Relaxed structures: F-43m GaP(110) on P-4m2 Ga2AsP(100) [zincblende (110)]

1 cell of GaP(110) on 1 of Ga2AsP(100), with [1-10] along [010]; the film is strained by +2.3% and +1.8% in the plane and −0.9% along its normal. The learned potential PET-MAD placed the film on the substrate, for up to three pairs of terminations. DFT then relaxed up to 6 Å on each side of the interface, with the rest of the substrate held and the rest of the film rigid, and the same atoms of each slab alone.

The strained slab of F-43m GaP(110) alone (10 Ga and 10 P atoms), relaxed in r2SCAN+rVV10:
20
Lattice="3.9122 0 0 0 5.5611 0 0 0 30.72" pbc="T T F"
P 3.9 0.142 6.63
Ga 1.943 4.575 7.217
Ga 3.904 1.416 8.639
P 1.947 2.781 8.708
P 3.899 0.026 10.592
Ga 1.943 4.207 10.624
Ga 3.895 1.412 12.505
P 1.94 2.785 12.506
P 3.896 0.004 14.409
Ga 1.939 4.193 14.409
Ga 3.895 1.412 16.312
P 1.94 2.785 16.313
P 3.896 0.004 18.216
Ga 1.939 4.193 18.216
Ga 3.9 1.427 20.097
P 1.943 2.808 20.129
P 3.902 0.001 22.013
Ga 1.947 4.198 22.082
Ga 3.898 1.796 23.504
P 1.943 2.924 24.09

The interface (6 As, 22 Ga and 16 P atoms), relaxed in r2SCAN+rVV10:
44
Lattice="3.9122 0 0 0 5.5611 0 0 0 56" pbc="T T F"
P 1.956 2.947 7.557
Ga 3.911 1.808 8.099
Ga 1.962 4.116 9.625
As 0.005 5.553 9.669
Ga 0.002 1.444 11.64
P 1.958 2.796 11.626
As 0 0 13.587
Ga 1.956 4.122 13.587
Ga 0 1.439 15.543
P 1.956 2.781 15.543
As 0 0 17.499
Ga 1.956 4.122 17.499
Ga 0 1.439 19.455
P 1.956 2.781 19.455
As 0 0 21.411
Ga 1.956 4.122 21.411
Ga 0 1.439 23.367
P 1.956 2.781 23.367
As 3.91 0.003 25.323
Ga 1.954 4.131 25.316
Ga 3.906 1.437 27.283
P 1.95 2.781 27.26
As 3.905 0.002 29.238
Ga 1.949 4.124 29.209
Ga 3.9 1.43 31.211
P 1.944 2.786 31.163
P 3.898 0.007 33.083
Ga 1.942 4.206 33.058
Ga 3.894 1.424 34.973
P 1.937 2.791 34.956
P 3.889 0.01 36.859
Ga 1.932 4.199 36.858
Ga 3.888 1.418 38.762
P 1.933 2.791 38.762
P 3.889 0.01 40.666
Ga 1.932 4.199 40.665
Ga 3.888 1.418 42.569
P 1.933 2.791 42.569
Ga 1.936 4.213 44.45
P 3.892 0.033 44.482
Ga 3.896 1.423 46.435
P 1.939 2.787 46.366
Ga 1.935 4.582 47.857
P 3.892 0.149 48.443
